Relaxed structures: amorphous Fe49Co36B15

A learned potential made each cell by melting and quenching, and DFT then relaxed it at 0 K.

A cell of the glass, with its volume free (B15Co35Fe48), relaxed in r2SCAN:
98
Lattice="10.1291 0 0 0 10.1291 0 0 0 10.1291" pbc="T T T"
Fe 8.455 6.549 0.094
Co 2.89 3.149 0.699
Fe 9.263 4.324 0.701
Fe 0.766 10.067 0.726
B 2.456 1.166 0.911
B 5.081 5.984 0.86
Fe 1.829 7.718 0.923
Co 5.462 9.7 0.9
Co 8.033 9.817 0.858
Co 6.041 2.503 1.202
Co 6.812 4.809 1.233
Fe 6.479 7.481 1.332
Co 0.676 2.442 1.435
B 0.027 6.091 1.573
Co 8.366 2.362 1.725
Fe 1.851 5.047 1.667
Co 3.239 9.526 1.675
Co 4.277 4.486 1.846
Fe 9.543 8.188 1.756
Fe 3.762 7.075 2.205
Fe 4.177 1.537 2.401
Fe 6.751 0.768 2.582
Fe 8.445 6.29 2.634
Fe 9.383 0.324 2.991
Fe 1.76 1.077 2.961
Fe 0.001 4.325 2.956
Co 1.304 8.868 3.016
Fe 5.791 6.124 3.21
Fe 7.786 4.13 3.277
Fe 1.078 6.631 3.345
Fe 7.523 8.439 3.339
Fe 5.262 8.965 3.289
Fe 2.467 3.283 3.439
Fe 5.281 3.489 3.631
Co 3.304 5.393 3.968
Co 10.012 2.333 4.206
Fe 3.147 9.502 4.222
B 9.438 5.765 4.339
Co 5.265 1.034 4.446
Co 7.556 2.11 4.482
Fe 9.633 8.066 4.475
B 6.966 0.021 4.572
Co 4.004 7.381 4.92
B 6.031 7.487 4.868
Co 0.977 0.086 5.032
Fe 1.151 4.795 5.038
Co 3.242 1.565 5.127
B 6.939 4.195 5.142
Co 7.56 6.194 5.09
B 1.471 2.559 5.395
Co 8.86 0.418 5.476
Co 8.947 4.131 5.526
Fe 5.165 5.345 5.555
Co 1.788 7.785 5.599
Fe 7.59 8.624 5.772
Fe 5.678 2.844 5.87
Fe 5.059 9.341 5.915
Fe 3.258 3.836 5.973
Co 9.772 6.337 6.264
Fe 6.631 0.85 6.627
B 2.242 2.107 6.93
Fe 0.014 8.794 6.889
Fe 2.445 10.015 6.965
Co 0.261 1.27 7.124
Fe 0.733 3.613 7.121
Fe 5.775 7.286 7.057
Fe 8.308 2.509 7.181
Fe 6.912 4.766 7.211
B 4.907 3.822 7.41
Co 3.465 7.788 7.403
Fe 1.792 5.834 7.478
B 6.684 9.109 7.524
Fe 4.295 1.658 7.554
Fe 8.069 7.271 7.698
Co 4.27 5.642 7.837
B 6.26 2.741 7.872
Co 8.436 10.013 7.963
B 10.053 6.98 8.169
Fe 9.154 5.003 8.252
Co 4.927 9.608 8.337
Co 3.05 3.561 8.353
Co 1.584 8.111 8.584
B 0.631 10.005 8.617
B 9.679 3.04 8.757
Fe 1.659 1.71 9.058
Fe 6.591 1.136 9.218
Fe 6.325 5.998 9.225
Co 7.618 3.354 9.403
Co 6.908 8.498 9.39
Fe 5.163 3.798 9.525
Co 1.127 4.039 9.539
Co 9.522 8.555 9.476
Fe 2.894 9.761 9.458
Fe 9.241 1.316 9.733
Co 0.675 6.211 9.813
Fe 4.416 7.737 9.806
Fe 3.173 5.646 9.875
Co 4.255 1.481 9.978

A cell of the glass, with its volume free (B15Co37Fe50), relaxed in r2SCAN:
102
Lattice="10.2725 0 0 0 10.2725 0 0 0 10.2725" pbc="T T T"
B 6.611 8.735 0.132
B 10.186 8.98 0.1
Co 8.373 9.857 0.146
Fe 0.612 6.64 0.401
Fe 3.43 1.014 0.658
B 3.553 3.216 0.685
Co 6.312 4.959 0.706
Co 2.19 4.771 0.839
B 4.832 6.544 1.026
Co 4.564 8.657 0.976
Fe 1.456 2.516 1.11
Fe 8.674 5.513 1.163
Co 1.787 8.757 1.191
Fe 7.857 1.323 1.457
Co 5.437 2.576 1.492
Co 9.471 2.979 1.499
Fe 0.065 0.464 1.616
Fe 6.891 7.201 1.57
B 0.386 4.646 1.689
Co 9.21 8.221 1.793
Fe 2.886 6.777 1.976
Co 4.395 4.79 2.057
Co 6.641 9.48 2.127
Co 7.351 3.425 2.416
Fe 4.777 0.596 2.587
Co 0.333 6.564 2.687
Fe 3.391 2.838 2.845
B 8.483 6.595 3.023
Co 2.231 0.819 3.056
Co 5.035 7.327 3.142
Fe 3.416 9.016 3.19
Co 1.85 4.801 3.32
Fe 8.74 10.013 3.321
Fe 0.788 2.748 3.363
Fe 9.341 4.595 3.404
Fe 6.65 5.424 3.35
Co 0.901 9.093 3.37
Fe 6.768 1.269 3.659
B 0.377 0.699 3.893
Co 7.239 8.121 3.961
Fe 8.973 1.964 4.12
Fe 3.925 5.554 4.17
Co 2.042 7.249 4.19
Fe 5.451 3.246 4.295
B 7.655 3.695 4.423
Fe 9.545 7.899 4.403
Fe 5.315 9.466 4.803
Fe 3.853 1.258 5.015
B 1.009 4.017 5.124
Co 0.26 5.919 5.17
Co 8.198 6.062 5.154
Fe 2.967 3.478 5.32
B 5.861 1.207 5.412
Co 5.975 6.73 5.364
Fe 2.347 9.769 5.408
Co 1.224 1.817 5.463
Co 10.07 9.955 5.595
Fe 9.324 3.859 5.741
Fe 3.693 7.664 5.768
Fe 7.736 10.107 5.821
Co 7.386 2.245 6.037
Co 6.902 4.437 6.16
Co 4.75 4.984 6.163
Co 2.26 5.584 6.254
Fe 1.019 7.97 6.31
B 4.17 9.553 6.717
Co 5.058 2.648 6.789
Fe 8.751 7.982 6.753
Fe 9.424 1.606 6.885
Co 5.935 8.326 6.873
B 2.766 2.159 6.998
Fe 5.753 0.464 7.285
Fe 0.891 3.48 7.342
Fe 1.323 0.669 7.527
Co 7.363 6.321 7.597
Fe 9.899 5.858 7.653
B 2.341 7.045 7.69
Fe 3.485 4.009 7.809
Fe 4.376 6.456 7.85
Co 2.709 8.95 7.928
Fe 8.5 3.752 7.976
Co 9.568 9.79 8.191
Co 3.684 0.859 8.379
Co 6.096 4.442 8.407
Fe 7.572 1.385 8.506
Fe 7.312 9.142 8.461
Fe 0.693 7.944 8.7
Co 1.82 5.422 8.776
Fe 4.896 8.97 8.885
Fe 2.216 2.635 9.213
Fe 5.039 2.606 9.416
B 7.852 5.341 9.425
Fe 9.852 1.82 9.476
Fe 6.022 6.888 9.547
Fe 8.653 7.414 9.624
Co 1.365 0.154 9.775
Fe 10.16 4.308 9.787
Fe 3.126 7.194 9.844
Co 4.166 5.015 9.862
B 3.087 9.385 9.899
Fe 5.935 0.49 10.238
Fe 7.634 3.265 10.166

A cell of the glass, with its volume free (B15Co35Fe48), relaxed in r2SCAN:
98
Lattice="10.1243 0 0 0 10.1243 0 0 0 10.1243" pbc="T T T"
Fe 6.48 9.579 0.049
Fe 3.672 5.698 0.104
Fe 2.87 7.897 0.066
Fe 8.924 8.887 0.213
Co 9.876 6.702 0.262
Co 1.999 2.281 0.396
Fe 4.216 3.388 0.392
Fe 8.021 5.097 0.514
Co 0.054 0.943 0.849
Co 6.499 2.831 0.847
B 4.43 9.116 0.754
Fe 2.002 4.523 1.116
Fe 4.353 1.105 1.2
Co 8.956 2.878 1.165
Fe 5.811 5.243 1.186
Co 6.959 7.361 1.179
Co 0.902 8.84 1.395
Fe 1.673 6.757 1.877
Fe 4.625 7.289 1.896
B 7.714 9.012 1.913
Fe 7.643 1.009 2.021
B 9.366 9.66 2.166
Fe 9.714 5.062 2.317
Fe 1.94 0.799 2.397
B 5.239 3.607 2.375
Co 3.163 9.026 2.436
Fe 0.846 2.967 2.465
B 7.635 5.87 2.456
Fe 9.201 7.445 2.531
Fe 5.74 9.548 2.471
Fe 3.757 5.115 2.658
Co 3.216 2.798 2.817
Co 7.438 3.849 2.826
B 1.641 4.945 3.089
Co 9.714 1.238 3.327
Co 5.946 1.961 3.309
Fe 6.918 7.669 3.521
Fe 5.838 5.613 3.736
Fe 0.963 8.825 3.83
Co 8.217 9.491 3.837
Co 2.762 6.931 3.908
Fe 4.118 0.748 3.952
Co 0.523 6.232 4.139
Fe 4.594 8.225 4.334
Fe 9.708 3.549 4.538
Fe 4.713 3.678 4.545
Fe 8.2 5.629 4.526
Fe 1.41 1.272 4.764
Fe 7.865 1.622 4.76
B 7.061 3.718 4.79
Co 2.307 4.506 4.904
B 9.633 0.008 4.981
Co 6.124 9.943 5.12
Fe 9.335 7.746 5.262
Co 2.896 9.516 5.391
Co 3.294 2.221 5.621
Fe 4.121 5.912 5.6
Co 6.304 7.427 5.66
Co 5.956 2.335 5.975
Fe 1.894 7.118 6.17
Co 9.755 1.502 6.325
Co 6.134 4.908 6.285
Fe 0.114 5.469 6.312
Co 0.727 9.377 6.313
Co 8.255 9.471 6.41
Fe 1.248 3.194 6.52
Co 8.293 3.697 6.497
Fe 4.538 0.607 6.821
Fe 7.905 6.479 6.856
Co 4.277 8.12 6.858
B 2.239 5.026 7.023
Fe 7.647 1.37 7.451
Fe 4.232 3.442 7.48
Fe 2.114 1.165 7.6
B 6.47 3.368 7.636
B 5.841 6.679 7.55
Fe 6.277 8.943 7.669
Co 3.848 5.977 7.932
Co 9.751 7.761 7.938
B 0.728 4.448 8.008
Fe 2.253 8.738 7.971
Fe 9.028 5.294 8.423
Fe 10.087 10.119 8.425
B 8.094 9.365 8.522
Fe 10.091 2.448 8.566
Co 2.407 3.83 8.821
Fe 1.477 6.279 8.758
Fe 5.661 1.86 8.878
Co 6.052 5.022 8.864
Co 4.294 9.869 8.982
Co 7.887 3.298 9.051
Co 7.52 7.241 9.05
B 3.539 1.807 9.161
Fe 5.151 7.513 9.423
B 0.84 8.346 9.546
Fe 8.152 1.097 9.749
Co 0.158 4.258 10.017
Fe 2.231 0.044 10.052

A cell of the glass, with its volume free (B15Co37Fe50), relaxed in r2SCAN:
102
Lattice="10.2608 0 0 0 10.2608 0 0 0 10.2608" pbc="T T T"
Co 8.49 4.407 0.037
B 2.969 0.38 0.181
Fe 0.886 4.404 0.196
Fe 9.519 6.572 0.187
Co 3.406 4.756 0.413
Co 1.786 6.714 0.415
Co 7.425 2.3 0.74
Fe 9.169 0.506 0.773
Fe 8.265 8.597 0.812
Fe 0.442 8.684 0.815
B 4.33 9.605 0.81
Fe 5.98 8.172 0.908
Fe 5.464 5.692 1.072
Fe 9.902 2.757 1.315
B 6.933 4.241 1.298
Fe 3.787 7.299 1.446
Co 1.198 0.915 1.506
Fe 5.03 3.258 1.465
Fe 6.341 0.388 1.742
Fe 3.76 1.172 1.816
Fe 7.741 6.211 1.849
B 2.057 5.317 1.874
Fe 2.293 3.225 1.984
Fe 2.481 9.188 1.992
B 9.521 7.522 2.283
Fe 10.183 5.311 2.374
Co 8.453 0.943 2.896
Fe 8.374 3.666 2.872
Fe 4.741 9.229 2.896
Fe 3.902 5.369 3.011
Fe 1.532 7.103 2.967
Fe 7.663 8.493 3.14
Fe 0.102 9.609 3.084
Co 6.196 4.622 3.218
Co 5.776 7.051 3.241
Fe 0.561 2.222 3.418
B 4.92 1.006 3.487
B 3.616 7.596 3.468
Co 4.079 2.958 3.559
Co 6.605 2.255 3.672
Co 2.693 0.745 3.803
Fe 1.836 4.53 3.866
Co 8.064 5.968 4.146
Fe 9.893 7.675 4.451
Co 6.491 10.193 4.468
Co 9.946 4.181 4.675
Fe 2.199 8.775 4.775
B 4.418 10.071 4.766
Fe 9.056 1.926 4.945
B 5.572 3.668 4.854
B 0.814 5.993 4.859
Fe 2.944 6.42 5.04
Co 8.639 9.873 5.098
Co 4.788 8.071 5.209
Co 0.64 0.315 5.332
Fe 1.999 2.464 5.286
Fe 7.59 3.924 5.444
Fe 5.756 5.818 5.44
Fe 4.905 1.793 5.451
Fe 3.707 4.167 5.576
Fe 7.381 7.757 5.595
Fe 3.038 0.369 6.165
Fe 9.36 5.94 6.17
Co 7.217 1.5 6.357
Fe 1.474 4.599 6.502
Co 9.732 8.528 6.616
Co 1.376 7.008 6.652
Co 5.351 9.884 6.684
B 3.544 2.274 6.888
Fe 9.647 3.295 6.935
Co 5.587 3.809 6.97
Co 3.896 5.977 7.109
Co 9.462 0.803 7.291
Co 3.62 8.434 7.253
Co 7.483 9.474 7.304
Co 1.441 9.42 7.39
Fe 1.464 1.806 7.524
Co 5.942 7.472 7.595
Fe 7.517 5.136 7.666
Co 5.397 1.709 7.89
Co 8.473 7.266 8.116
Fe 7.622 2.809 8.343
B 5.524 5.512 8.261
Co 3.378 0.6 8.414
Fe 9.946 5.154 8.433
B 2.538 7.249 8.35
B 1.125 3.566 8.511
Fe 3.604 3.571 8.505
Co 2.091 5.415 8.655
Co 0.629 7.696 8.828
Fe 9.276 9.357 8.968
Fe 5.221 9.384 9.115
B 7.138 8.492 9.165
Fe 7.293 0.561 9.27
Fe 9.833 2.222 9.279
Co 4.292 6.761 9.376
Fe 1.064 0.203 9.465
Co 5.972 3.999 9.582
Co 6.973 6.417 9.689
Fe 2.832 8.742 9.672
Co 2.241 2.357 10.027
Fe 4.981 1.478 10.105
